Relaxed surfaces of TiS4SnCdCl2 (P3m1)

Miller indices refer to the conventional cell with roughly a = 3.6 Å, c = 17.4 Å. A slab's termination, or an adsorbate's site, needn't be the most stable one. Unless it was free, the lattice is the bulk crystal's, which may come from another functional.

A (0001) slab (1 Cd, 2 Cl, 4 S, 1 Sn and 1 Ti atoms), relaxed in r2SCAN+rVV10 with the first 3 atoms held:
9
Lattice="3.6047 0 0 -1.8024 3.1218 0 0 0 29.4493" pbc="T T F"
S 1.802 1.041 13.495
Ti 0 0 14.819
S 0 2.081 16.144
Cl 1.802 1.041 7.35
Cd 0 0 8.909
Cl 0 2.081 10.467
S 1.802 1.041 19.132
Sn 0 0 20.616
S 0 2.081 22.099

A (11-20) slab (7 Cd, 14 Cl, 28 S, 7 Sn and 7 Ti atoms), relaxed in r2SCAN+rVV10 with the first 27 atoms held:
63
Lattice="6.2436 0 0 0 17.8373 0 0 0 25.5141" pbc="T T F"
Ti 0 0.023 10.955
S 2.081 1.348 10.955
S 4.162 4.336 10.955
Sn 0 5.82 10.955
S 2.081 7.304 10.955
Cl 4.162 10.392 10.955
Cd 0 11.951 10.955
Cl 2.081 13.508 10.955
S 4.162 16.536 10.955
Ti 3.122 0.023 12.757
S 5.203 1.348 12.757
S 1.041 4.336 12.757
Sn 3.122 5.82 12.757
S 5.203 7.304 12.757
Cl 1.041 10.392 12.757
Cd 3.122 11.951 12.757
Cl 5.203 13.508 12.757
S 1.041 16.536 12.757
Ti 0 0.023 14.559
S 2.081 1.348 14.559
S 4.162 4.336 14.559
Sn 0 5.82 14.559
S 2.081 7.304 14.559
Cl 4.162 10.392 14.559
Cd 0 11.951 14.559
Cl 2.081 13.508 14.559
S 4.162 16.536 14.559
Cl 4.277 10.589 6.928
Cl 1.948 13.278 6.931
S 4.327 4.546 7.07
S 1.915 7.077 7.057
Cd 6.24 11.923 7.27
S 4.358 16.753 7.337
S 1.89 1.164 7.353
Sn 6.241 5.817 7.576
Ti 0.004 0.032 7.877
Cd 3.117 11.941 8.926
Sn 3.12 5.822 8.988
Ti 3.126 0.024 9.054
Cl 1.085 10.395 9.079
Cl 5.154 13.479 9.066
S 1.104 4.279 9.171
S 5.136 7.365 9.164
S 5.174 1.452 9.304
S 1.074 16.436 9.294
S 5.174 1.452 16.21
S 1.074 16.436 16.22
S 1.104 4.279 16.343
S 5.136 7.365 16.351
Cl 1.085 10.395 16.435
Cl 5.154 13.479 16.449
Ti 3.126 0.024 16.46
Sn 3.12 5.822 16.526
Cd 3.117 11.941 16.588
Ti 0.004 0.032 17.637
Sn 6.241 5.817 17.938
S 1.89 1.164 18.161
Cd 6.24 11.923 18.244
S 4.358 16.753 18.178
S 4.327 4.546 18.444
S 1.915 7.077 18.457
Cl 4.277 10.589 18.586
Cl 1.948 13.278 18.583

A (0001) slab (1 Cd, 2 Cl, 4 S, 1 Sn and 1 Ti atoms), relaxed in r2SCAN+rVV10 with the first 3 atoms held:
9
Lattice="3.6047 0 0 -1.8024 3.1218 0 0 0 29.5095" pbc="T T F"
S 1.802 1.041 12.987
Sn 0 0 14.471
S 0 2.081 15.955
S 1.802 1.041 7.35
Ti 0 0 8.674
S 0 2.081 9.999
Cl 1.802 1.041 19.043
Cd 0 0 20.602
Cl 0 2.081 22.16

A (10-19) slab (7 Cd, 14 Cl, 28 S, 7 Sn and 7 Ti atoms), relaxed in r2SCAN+rVV10 with the first 27 atoms held:
63
Lattice="3.6047 0 0 1.8024 33.2799 0 0 0 28.5786" pbc="T T F"
S 3.605 25.94 12.37
Cl 3.605 3.813 12.462
Sn 3.605 28.493 12.507
S 1.802 15.012 12.63
Ti 1.802 17.479 12.632
S 1.802 19.947 12.636
S 3.605 31.045 12.644
Cd 3.605 6.405 12.663
Cl 3.605 8.997 12.863
S 1.802 23.305 14.043
Cl 1.802 1.177 14.135
Sn 1.802 25.857 14.18
Cd 1.802 3.77 14.336
S 3.605 12.377 14.303
Ti 3.605 14.844 14.306
S 3.605 17.311 14.309
S 1.802 28.409 14.317
Cl 1.802 6.362 14.536
S 3.605 20.669 15.716
Cl 1.802 31.822 15.809
Sn 3.605 23.222 15.853
Cd 3.605 1.134 16.009
S 1.802 9.741 15.976
Ti 1.802 12.208 15.979
S 1.802 14.676 15.982
S 3.605 25.774 15.99
Cl 3.605 3.726 16.209
S 3.605 1.319 7.654
Cl 1.802 13.183 7.924
S 3.605 22.77 7.871
S 3.605 31.287 8.995
Sn 1.802 0.517 9.089
Cl 3.605 9.57 9.096
S 1.802 19.87 9.248
Ti 1.802 22.149 9.199
Cd 3.605 12.196 9.321
S 1.802 28.62 10.691
Cl 1.802 6.641 10.776
Sn 1.802 31.195 10.84
S 3.605 0.464 10.98
Cd 1.802 9.281 10.978
S 3.605 17.513 10.977
Ti 3.605 19.958 11.018
S 3.605 22.3 10.974
Cl 1.802 11.885 11.224
S 1.802 17.962 17.342
Sn 1.802 20.51 17.52
Cl 3.605 28.928 17.455
S 3.605 7.389 17.648
Ti 3.605 9.731 17.593
S 3.605 12.175 17.634
S 1.802 23.088 17.671
Cd 3.605 31.539 17.688
Cl 1.802 0.896 17.897
Sn 3.605 17.878 19.228
Ti 1.802 7.549 19.423
S 1.802 9.827 19.363
S 3.605 20.394 19.36
Cd 1.802 28.637 19.366
Cl 1.802 31.256 19.574
S 1.802 17.063 20.656
S 3.605 6.935 20.755
Cl 3.605 27.653 20.764

A (01-16) slab (6 Cd, 12 Cl, 24 S, 6 Sn and 6 Ti atoms), relaxed in r2SCAN+rVV10 with the first 18 atoms held:
54
Lattice="3.6047 0 0 0 25.8652 0 0 0 26.3656" pbc="T T F"
Cl 1.802 14.591 11.656
S 1.802 5.79 11.843
S 1.802 23.027 11.85
Cd 0 12.763 12.066
Ti 0 21.36 12.092
Sn 0 4.014 12.2
S 1.802 19.693 12.334
Cl 1.802 10.934 12.478
S 1.802 2.237 12.557
Cl 0 16.851 13.809
S 0 8.051 13.996
S 0 25.288 14.003
Cd 1.802 15.023 14.219
Ti 1.802 23.62 14.245
Sn 1.802 6.274 14.353
S 0 21.954 14.486
Cl 0 13.195 14.63
S 0 4.497 14.71
Cl 1.802 9.473 7.333
Cl 1.802 5.92 7.533
S 1.802 1.043 7.553
S 1.802 18.858 7.648
Cd 0 7.611 7.843
S 1.802 15.697 7.842
S 1.802 23.473 7.768
Ti 0 17.142 8.138
Sn 0 25.094 8.087
Cl 0 12.104 9.486
S 0 3.457 9.675
S 0 20.976 9.71
Cd 1.802 10.278 9.87
Ti 1.802 19.361 9.937
Sn 1.802 1.691 10.034
Cl 0 8.438 10.316
S 0 17.634 10.353
S 0 25.765 10.494
S 1.802 1.492 15.985
S 1.802 10.376 16.037
Cl 1.802 19.356 16.007
Cd 0 17.51 16.418
Ti 0 25.631 16.398
Sn 0 8.593 16.522
S 1.802 24.016 16.625
Cl 1.802 15.681 16.792
S 1.802 6.822 16.884
Ti 1.802 1.98 18.202
Sn 1.802 11.084 18.431
S 0 3.427 18.492
Cd 1.802 20.131 18.499
S 0 0.263 18.689
S 0 12.709 18.715
Cl 0 21.808 18.886
S 0 9.274 18.99
Cl 0 18.259 18.97
